Relaxed structures from a DFT study of these cases:
- MoO2Cl2 adsorbed on a full inhibitor layer of ethanol (bound by EtOH → C2H5O* + H*; 5.1 per nm²) on bare C54-TiSi2(001)
- the reaction [C2H5O]* + MoO2Cl2 → Cl* + [C2H5O]MoO2Cl at a full inhibitor layer of ethanol (bound by EtOH → C2H5O* + H*; 5.1 per nm²) on bare C54-TiSi2(001)
- the reaction MoO2Cl2 → MoOCl2* + O* at a full inhibitor layer of ethanol (bound by EtOH → C2H5O* + H*; 5.1 per nm²) on bare C54-TiSi2(001)
- the reaction MoO2Cl2 → MoO2Cl* + Cl* at a full inhibitor layer of ethanol (bound by EtOH → C2H5O* + H*; 5.1 per nm²) on bare C54-TiSi2(001)
- MoO2Cl2 adsorbed on a full inhibitor layer of ethanol (bound by EtOH → C2H5O* + H*; 5.1 per nm²), less one molecule per cell, on bare C54-TiSi2(001)
- the reaction MoO2Cl2 → MoO2Cl* + Cl* at a full inhibitor layer of ethanol (bound by EtOH → C2H5O* + H*; 5.1 per nm²), less one molecule per cell, on bare C54-TiSi2(001)

They can include metastable forms and reference structures, such as a clean host or a free molecule. Learned potentials proposed many of the starting structures, and made any amorphous part.

A slab (C14Cl2H42MoO9Si64Ti32, net moment 1 μB), relaxed in r2SCAN+rVV10 with the first 48 atoms held:
164
Lattice="12.5473 0 0 -1.763 12.492 0 0 0 25" pbc="T T F"
Si 4.962 0.254 6
Ti 2.242 0.781 6
Si 12.07 1.307 6
Si 9.447 1.816 6
Ti 6.727 2.342 6
Si 4.008 2.869 6
Si 1.384 3.377 6
Ti 11.212 3.904 6
Si 8.493 4.43 6
Si 5.869 4.939 6
Ti 3.15 5.465 6
Si 0.43 5.992 6
Si 10.354 6.5 6
Ti 7.634 7.027 6
Si 4.915 7.553 6
Si 2.292 8.062 6
Ti -0.428 8.588 6
Si 9.4 9.115 6
Si 6.776 9.623 6
Ti 4.057 10.15 6
Si 1.338 10.676 6
Si -1.286 11.184 6
Ti 8.542 11.711 6
Si 5.822 12.238 6
Ti 0 0 8.127
Si 9.828 0.527 8.127
Si 7.204 1.035 8.127
Ti 4.485 1.562 8.127
Si 1.765 2.088 8.127
Si 11.689 2.596 8.127
Ti 8.97 3.123 8.127
Si 6.25 3.65 8.127
Si 3.627 4.158 8.127
Ti 0.907 4.684 8.127
Si 10.735 5.211 8.127
Si 8.112 5.719 8.127
Ti 5.392 6.246 8.127
Si 2.673 6.773 8.127
Si 0.049 7.281 8.127
Ti 9.877 7.808 8.127
Si 7.158 8.334 8.127
Si 4.534 8.842 8.127
Ti 1.815 9.369 8.127
Si -0.905 9.896 8.127
Si 9.019 10.404 8.127
Ti 6.299 10.931 8.127
Si 3.58 11.457 8.127
Si 0.956 11.965 8.127
Si 4.493 5.179 10.249
Si 0.903 8.326 10.243
Ti 4.527 12.48 10.244
Si 3.577 0.53 10.315
Si 0.921 1.045 10.29
Ti 10.762 1.547 10.275
Si 8.027 2.05 10.269
Si 5.378 2.598 10.316
Ti 2.675 3.138 10.327
Si -0.053 3.667 10.263
Si 9.926 4.17 10.262
Si 1.823 5.726 10.292
Ti 11.66 6.274 10.317
Si 8.941 6.739 10.262
Si 6.303 7.283 10.271
Ti 3.614 7.801 10.272
Si 10.807 8.86 10.286
Ti 8.11 9.34 10.257
Si 5.411 9.87 10.268
Si 2.726 10.428 10.263
Si 9.847 11.435 10.25
Si 7.229 11.961 10.258
Ti 7.2 4.626 10.352
Ti 0.019 10.965 10.355
Si 11.303 0.149 12.301
Si 6.02 1.346 12.338
Si -0.333 4.894 12.307
Si 6.701 6.109 12.317
Si 4.088 6.342 12.294
Si 8.645 7.941 12.33
Si 3.093 9.216 12.298
Si 0.429 9.449 12.301
Si 7.586 10.725 12.297
Si 5.019 11.089 12.305
Si 2.916 1.704 12.372
Si 10.232 2.878 12.369
Si 2.223 4.48 12.507
Ti 8.581 0.705 12.614
Ti 0.277 2.321 12.558
Si 7.714 3.259 12.552
Ti 4.932 3.898 12.616
Ti 9.438 5.427 12.58
Ti 1.457 7.056 12.6
Si 11.211 7.587 12.555
Ti 5.83 8.571 12.61
Ti 10.258 10.099 12.588
Ti 2.372 11.68 12.62
Si -0.466 12.316 12.617
H 5.25 0.701 13.511
H 3.67 2.234 13.575
H 11.114 2.474 13.613
H 7.61 3.61 14.003
H 2.396 4.169 13.961
H 11.396 7.254 14.008
H -0.375 12.017 14.101
O 8.583 0.676 14.394
O 0.785 2.289 14.441
O 5.135 3.835 14.4
O 9.666 5.319 14.353
O 1.549 6.9 14.383
O 5.758 8.467 14.399
O 10.365 10.067 14.365
O 2.192 11.327 14.368
H 2.294 9.46 15.167
H 11.229 4.376 15.267
H 6.242 5.903 15.258
H 6.644 10.675 15.365
H 4.927 2.107 15.475
C 10.284 4.871 15.533
H 1.054 5.263 15.498
C 2.264 10.509 15.502
C 5.222 3.155 15.627
C 1.558 6.231 15.618
H 7.587 6.995 15.63
H 9.804 7.788 15.592
H 8.294 11.292 15.579
H 9.129 3.067 15.664
C 5.65 7.939 15.695
H -0.78 9.356 15.651
C 10.733 9.725 15.675
H 4.39 10.714 15.72
C 8.545 0.304 15.75
H 6.274 3.164 15.944
H 2.6 6.023 15.888
C 6.558 6.74 15.886
H 4.6 7.665 15.869
C 7.265 11.375 15.929
H 7.513 0.426 16.105
Mo 0.567 1.525 16.058
H 10.538 5.743 16.147
H 1.349 10.654 16.088
C 9.799 8.672 16.234
O 11.815 0.474 16.283
H 9.185 0.989 16.314
C 9.38 3.924 16.291
H 8.779 9.055 16.284
H 10.71 10.635 16.284
C 3.489 10.846 16.324
H 3.287 3.756 16.354
H -0.159 7.253 16.413
H 5.906 8.731 16.409
H 8.453 4.425 16.578
C 4.33 3.795 16.67
C 0.875 7.048 16.694
H 3.44 11.881 16.667
H 4.609 4.838 16.831
H 6.532 6.417 16.93
H 1.388 7.999 16.853
Cl 2.504 0.71 16.997
H 7.236 11.103 16.987
H 9.886 3.569 17.19
H 10.111 8.383 17.24
H 3.555 10.193 17.197
Cl 0.329 3.264 17.546
H 4.413 3.257 17.615
H 0.874 6.49 17.632

A slab (C14Cl2H42MoO9Si64Ti32), relaxed in r2SCAN+rVV10 with the first 48 atoms held:
164
Lattice="12.5473 0 0 -1.763 12.492 0 0 0 25" pbc="T T F"
Si 4.962 0.254 6
Ti 2.242 0.781 6
Si 12.07 1.307 6
Si 9.447 1.816 6
Ti 6.727 2.342 6
Si 4.008 2.869 6
Si 1.384 3.377 6
Ti 11.212 3.904 6
Si 8.493 4.43 6
Si 5.869 4.939 6
Ti 3.15 5.465 6
Si 0.43 5.992 6
Si 10.354 6.5 6
Ti 7.634 7.027 6
Si 4.915 7.553 6
Si 2.292 8.062 6
Ti -0.428 8.588 6
Si 9.4 9.115 6
Si 6.776 9.623 6
Ti 4.057 10.15 6
Si 1.338 10.676 6
Si -1.286 11.184 6
Ti 8.542 11.711 6
Si 5.822 12.238 6
Ti 0 0 8.127
Si 9.828 0.527 8.127
Si 7.204 1.035 8.127
Ti 4.485 1.562 8.127
Si 1.765 2.088 8.127
Si 11.689 2.596 8.127
Ti 8.97 3.123 8.127
Si 6.25 3.65 8.127
Si 3.627 4.158 8.127
Ti 0.907 4.684 8.127
Si 10.735 5.211 8.127
Si 8.112 5.719 8.127
Ti 5.392 6.246 8.127
Si 2.673 6.773 8.127
Si 0.049 7.281 8.127
Ti 9.877 7.808 8.127
Si 7.158 8.334 8.127
Si 4.534 8.842 8.127
Ti 1.815 9.369 8.127
Si -0.905 9.896 8.127
Si 9.019 10.404 8.127
Ti 6.299 10.931 8.127
Si 3.58 11.457 8.127
Si 0.956 11.965 8.127
Ti 10.777 1.53 10.245
Si -0.018 3.641 10.25
Si 4.509 5.169 10.246
Si 0.897 8.322 10.249
Si 5.383 9.875 10.246
Si 7.238 11.961 10.241
Si 3.571 0.541 10.325
Si 0.943 1.063 10.256
Si 8.03 2.059 10.25
Si 5.393 2.619 10.283
Ti 2.691 3.138 10.345
Si 9.926 4.153 10.298
Ti 7.205 4.643 10.333
Si 1.813 5.704 10.303
Si 8.936 6.764 10.252
Si 6.309 7.278 10.271
Ti 3.599 7.798 10.281
Si 10.775 8.876 10.328
Ti 8.08 9.365 10.32
Si 2.709 10.443 10.258
Ti 0.023 10.946 10.301
Si 9.862 11.421 10.313
Ti 4.527 12.487 10.258
Ti 11.651 6.273 10.361
Si 11.152 0.159 12.342
Si 5.955 1.399 12.306
Si 10.056 2.777 12.282
Si -0.072 4.949 12.289
Si 6.698 6.098 12.329
Si 4.099 6.331 12.276
Si 8.684 7.959 12.318
Si 3.093 9.249 12.277
Si 0.457 9.475 12.299
Si 5.05 11.067 12.288
Si 2.939 1.762 12.425
Si 7.563 10.742 12.42
Si -0.273 12.301 12.39
Si 7.635 3.289 12.53
Ti 9.403 5.45 12.539
Ti 8.49 0.72 12.591
Ti 0.26 2.242 12.639
Ti 5.006 3.952 12.631
Si 2.334 4.485 12.582
Ti 1.484 7.082 12.622
Si 11.207 7.633 12.586
Ti 5.76 8.546 12.562
Ti 2.403 11.678 12.65
Ti 10.328 10.231 12.679
H 11.302 3.517 13.048
H 5.191 0.797 13.491
H 3.315 1.967 13.848
H 0.011 12.012 13.877
H 7.493 3.648 13.981
H 2.304 4.144 14.037
H 11.393 7.235 14.013
O 9.596 5.214 14.307
O 5.597 8.379 14.337
O 8.288 0.674 14.358
O 0.477 1.975 14.385
O 4.881 3.799 14.417
O 1.578 6.98 14.41
O 2.426 11.36 14.427
Cl 8.035 10.085 14.453
Mo 12.441 0.08 14.607
O 10.94 10.458 14.572
H -0.34 8.947 15.145
H 2.273 9.442 15.111
H 9.325 3.423 15.235
O 10.949 0.153 15.376
H 0.36 4.733 15.357
H 4.455 1.343 15.544
C 9.54 4.467 15.495
H 6.912 7.375 15.525
H 9.861 8.102 15.522
C 2.31 10.468 15.509
H 6.794 0.184 15.627
C 7.883 0.288 15.646
H 3.237 3.524 15.592
H 4.662 6.269 15.565
C 5.98 7.949 15.613
C -1.106 9.59 15.596
C 4.333 3.502 15.678
H -0.609 6.172 15.736
C 1.518 6.515 15.733
H 2.437 5.961 15.948
H 6.553 11.795 15.852
H 10.524 4.489 15.972
H 7.494 4.965 15.957
C 0.311 5.635 15.972
H 4.409 10.409 15.998
H 1.362 10.682 16.007
C 4.777 2.153 16.2
C 4.882 7.112 16.223
H 6.196 8.83 16.23
C 10.36 8.753 16.244
H 5.86 2.123 16.306
H 3.977 7.707 16.337
H -0.629 10.221 16.346
Cl 1.438 0.194 16.445
H 4.633 4.291 16.376
C 8.48 5.022 16.426
H 1.497 7.391 16.398
H 7.902 2.268 16.497
C 3.455 10.615 16.486
C 8.314 1.28 16.704
H 9.4 1.348 16.744
H 8.693 6.065 16.667
H 9.613 9.384 16.728
H 3.475 11.623 16.904
H 0.281 5.328 17.02
H 10.823 8.122 17.008
H 4.322 1.981 17.178
H 5.181 6.73 17.203
H 3.325 9.909 17.31
H 8.458 4.45 17.356
H 7.943 0.953 17.679

A slab (C14Cl2H42MoO9Si64Ti32), relaxed in r2SCAN+rVV10 with the first 48 atoms held:
164
Lattice="12.5473 0 0 -1.763 12.492 0 0 0 25" pbc="T T F"
Si 4.962 0.254 6
Ti 2.242 0.781 6
Si 12.07 1.307 6
Si 9.447 1.816 6
Ti 6.727 2.342 6
Si 4.008 2.869 6
Si 1.384 3.377 6
Ti 11.212 3.904 6
Si 8.493 4.43 6
Si 5.869 4.939 6
Ti 3.15 5.465 6
Si 0.43 5.992 6
Si 10.354 6.5 6
Ti 7.634 7.027 6
Si 4.915 7.553 6
Si 2.292 8.062 6
Ti -0.428 8.588 6
Si 9.4 9.115 6
Si 6.776 9.623 6
Ti 4.057 10.15 6
Si 1.338 10.676 6
Si -1.286 11.184 6
Ti 8.542 11.711 6
Si 5.822 12.238 6
Ti 0 0 8.127
Si 9.828 0.527 8.127
Si 7.204 1.035 8.127
Ti 4.485 1.562 8.127
Si 1.765 2.088 8.127
Si 11.689 2.596 8.127
Ti 8.97 3.123 8.127
Si 6.25 3.65 8.127
Si 3.627 4.158 8.127
Ti 0.907 4.684 8.127
Si 10.735 5.211 8.127
Si 8.112 5.719 8.127
Ti 5.392 6.246 8.127
Si 2.673 6.773 8.127
Si 0.049 7.281 8.127
Ti 9.877 7.808 8.127
Si 7.158 8.334 8.127
Si 4.534 8.842 8.127
Ti 1.815 9.369 8.127
Si -0.905 9.896 8.127
Si 9.019 10.404 8.127
Ti 6.299 10.931 8.127
Si 3.58 11.457 8.127
Si 0.956 11.965 8.127
Ti 10.77 1.566 10.244
Si 8.953 6.763 10.248
Si 0.905 8.315 10.25
Si 7.221 11.986 10.236
Si 3.576 0.538 10.316
Si 0.932 1.059 10.267
Si 8.062 2.052 10.269
Si 5.407 2.618 10.264
Si -0.017 3.636 10.266
Si 9.916 4.174 10.26
Ti 7.196 4.658 10.27
Si 4.461 5.207 10.259
Si 1.828 5.706 10.306
Si 6.309 7.262 10.289
Ti 3.604 7.779 10.307
Si 10.77 8.864 10.315
Ti 8.085 9.35 10.29
Si 5.403 9.849 10.252
Si 2.712 10.43 10.25
Ti 0.027 10.942 10.297
Si 9.883 11.418 10.278
Ti 4.531 12.488 10.268
Ti 2.695 3.142 10.358
Ti 11.657 6.271 10.367
Si 11.206 0.189 12.261
Si 5.966 1.41 12.302
Si 10.324 2.899 12.339
Si -0.279 4.823 12.333
Si 6.727 6.038 12.302
Si 8.67 7.957 12.319
Si 3.054 9.216 12.269
Si 0.426 9.461 12.299
Si 7.554 10.78 12.286
Si 5.004 11.022 12.277
Si 2.956 1.743 12.433
Si 7.59 3.343 12.393
Si -0.285 12.278 12.409
Si 4.088 6.436 12.459
Ti 8.521 0.744 12.605
Ti 5.007 3.972 12.577
Si 2.309 4.514 12.579
Ti 9.423 5.442 12.574
Ti 1.382 7.033 12.611
Si 11.177 7.653 12.593
Ti 5.863 8.592 12.554
Ti 10.278 10.243 12.602
Ti 2.385 11.679 12.616
Ti 0.351 2.234 12.685
H 5.225 0.831 13.509
H 9.722 2.172 13.568
H 7.73 3.684 13.847
H 3.329 1.933 13.859
O 4.462 7.407 13.872
H -0.185 11.883 13.9
H 2.289 4.09 14.023
H 11.332 7.313 14.042
O 7.993 0.569 14.313
O 4.969 3.702 14.346
O 0.419 1.968 14.441
O 9.5 5.32 14.357
O 1.406 6.911 14.399
O 2.32 11.403 14.402
O 10.393 10.447 14.541
Mo 12.272 0.106 14.571
Cl 7.018 9.014 14.611
H 2.376 9.491 15.106
O 10.723 0.308 15.185
H 4.106 5.905 15.227
H 5.776 6.489 15.181
C 4.727 6.802 15.161
H 5.31 11.501 15.238
H -0.778 5.676 15.344
H 10.139 8.574 15.311
C 7.28 0.074 15.417
H 0.551 4.507 15.442
C 2 10.477 15.412
H 6.308 0.585 15.457
H 4.368 2.171 15.544
H 0.907 10.411 15.48
C 4.634 3.236 15.621
H 8.392 4.181 15.618
C 9.267 4.845 15.654
C 1.136 6.574 15.735
C 10.448 9.559 15.67
C 0.15 5.432 15.86
H 3.726 3.758 15.956
H 10.125 4.237 15.965
H -1.053 9.498 15.992
H 2.08 6.307 16.223
H 0.751 7.475 16.235
H 5.007 8.67 16.203
H 6.656 2.887 16.262
H 8.207 6.62 16.265
C 4.414 7.761 16.282
H 3.359 8.029 16.284
Cl -0.548 12.469 16.434
H 8.532 10.114 16.475
C 5.773 3.432 16.598
C 9.028 5.99 16.616
C 8.038 0.261 16.714
H 6.034 4.489 16.69
H 9.921 6.612 16.704
C 2.576 10.889 16.748
H 3.667 10.88 16.725
H 7.186 12.157 16.722
H 8.32 1.306 16.849
C 9.563 10.009 16.808
H -0.074 5.258 16.916
H 2.228 11.888 17.015
H 4.646 7.281 17.236
H 9.904 10.954 17.229
H 2.245 10.196 17.525
H 5.49 3.056 17.583
H 8.779 5.603 17.606
H 9.595 9.251 17.595
H 5.639 12.453 17.55

A slab (C14H42O7Si64Ti32), relaxed in r2SCAN+rVV10 with the first 48 atoms held:
159
Lattice="12.5473 0 0 -1.763 12.492 0 0 0 25" pbc="T T F"
Si 4.962 0.254 6
Ti 2.242 0.781 6
Si 12.07 1.307 6
Si 9.447 1.816 6
Ti 6.727 2.342 6
Si 4.008 2.869 6
Si 1.384 3.377 6
Ti 11.212 3.904 6
Si 8.493 4.43 6
Si 5.869 4.939 6
Ti 3.15 5.465 6
Si 0.43 5.992 6
Si 10.354 6.5 6
Ti 7.634 7.027 6
Si 4.915 7.553 6
Si 2.292 8.062 6
Ti -0.428 8.588 6
Si 9.4 9.115 6
Si 6.776 9.623 6
Ti 4.057 10.15 6
Si 1.338 10.676 6
Si -1.286 11.184 6
Ti 8.542 11.711 6
Si 5.822 12.238 6
Ti 0 0 8.127
Si 9.828 0.527 8.127
Si 7.204 1.035 8.127
Ti 4.485 1.562 8.127
Si 1.765 2.088 8.127
Si 11.689 2.596 8.127
Ti 8.97 3.123 8.127
Si 6.25 3.65 8.127
Si 3.627 4.158 8.127
Ti 0.907 4.684 8.127
Si 10.735 5.211 8.127
Si 8.112 5.719 8.127
Ti 5.392 6.246 8.127
Si 2.673 6.773 8.127
Si 0.049 7.281 8.127
Ti 9.877 7.808 8.127
Si 7.158 8.334 8.127
Si 4.534 8.842 8.127
Ti 1.815 9.369 8.127
Si -0.905 9.896 8.127
Si 9.019 10.404 8.127
Ti 6.299 10.931 8.127
Si 3.58 11.457 8.127
Si 0.956 11.965 8.127
Si 0.935 1.017 10.234
Si -0.036 3.676 10.227
Si 5.417 9.866 10.238
Si 2.704 10.443 10.244
Si 3.6 0.521 10.33
Ti 10.778 1.545 10.254
Si 8.07 2.039 10.273
Si 5.404 2.605 10.292
Si 9.902 4.179 10.267
Ti 7.205 4.644 10.273
Si 4.467 5.198 10.264
Si 1.836 5.713 10.298
Ti 11.651 6.268 10.347
Si 8.944 6.766 10.273
Si 6.32 7.243 10.264
Ti 3.616 7.782 10.316
Si 0.904 8.32 10.252
Si 10.801 8.87 10.291
Ti 8.104 9.354 10.252
Ti 0.023 10.962 10.342
Si 9.838 11.448 10.275
Si 7.25 11.947 10.282
Ti 4.535 12.482 10.279
Ti 2.672 3.13 10.377
Si 11.334 0.215 12.338
Si 6.024 1.396 12.333
Ti 0.411 2.344 12.296
Si 10.377 2.885 12.349
Si -0.252 4.851 12.31
Si 6.718 6.025 12.281
Si 8.576 7.989 12.348
Si 3.027 9.232 12.256
Si 0.414 9.459 12.301
Si 7.551 10.672 12.349
Si 4.983 11 12.292
Si 2.929 1.659 12.43
Si 7.611 3.327 12.413
Ti 5.826 8.568 12.42
Si 4.104 6.435 12.46
Si 11.175 7.609 12.549
Ti 8.617 0.751 12.616
Ti 5.006 3.992 12.584
Si 2.257 4.462 12.581
Ti 9.432 5.446 12.558
Ti 1.425 7.054 12.597
Ti 10.257 10.114 12.602
Ti 2.365 11.66 12.613
Si -0.469 12.339 12.615
H 5.316 0.85 13.568
H 9.756 2.17 13.581
H 3.432 1.932 13.809
O 4.617 7.511 13.835
H 7.702 3.678 13.871
H 2.204 3.99 14.026
H 11.299 7.265 14.008
H -0.386 11.897 14.054
O 8.18 0.53 14.36
O 4.931 3.803 14.369
O 9.55 5.261 14.35
O 1.452 7.069 14.398
O 10.225 9.969 14.399
O 2.241 11.445 14.415
H 5.754 6.217 14.979
C 5.016 7.018 15.122
H 9.351 8.385 15.337
H 2.225 9.611 15.303
H 6.482 8.565 15.444
C 7.556 0.11 15.532
H 6.524 0.49 15.544
H -0.375 5.505 15.506
H 0.732 10.549 15.455
C 1.831 10.624 15.469
H 5.723 11.502 15.518
H 8.699 3.868 15.557
C 9.486 4.637 15.592
H 4.128 6.585 15.594
C 9.837 9.342 15.582
H 4.188 2.418 15.654
C 4.602 3.438 15.67
C 1.027 7.108 15.725
H 10.435 4.115 15.785
H 0.265 7.894 15.824
H 8.029 10.489 15.754
C 5.59 8.156 15.932
H 3.803 4.102 16.034
H 4.859 8.96 16.048
H 1.217 4.989 16.084
H 6.601 2.855 16.186
C 0.46 5.771 16.157
H 10.733 9.113 16.176
H 1.877 7.395 16.362
C 8.898 10.237 16.366
H 8.257 6.164 16.478
C 5.814 3.5 16.579
H 6.207 4.517 16.64
H 9.401 11.166 16.641
H 9.334 0.183 16.747
C 9.194 5.643 16.689
C 8.319 0.579 16.756
H 8.38 1.669 16.775
H 9.992 6.385 16.752
C 2.305 11.174 16.8
H 3.396 11.222 16.829
H 5.886 7.808 16.924
H 1.913 12.181 16.958
H 0.099 5.82 17.188
H 8.555 9.739 17.277
H 5.555 3.164 17.585
H 1.964 10.536 17.619
H 7.819 0.244 17.668
H 9.105 5.14 17.655
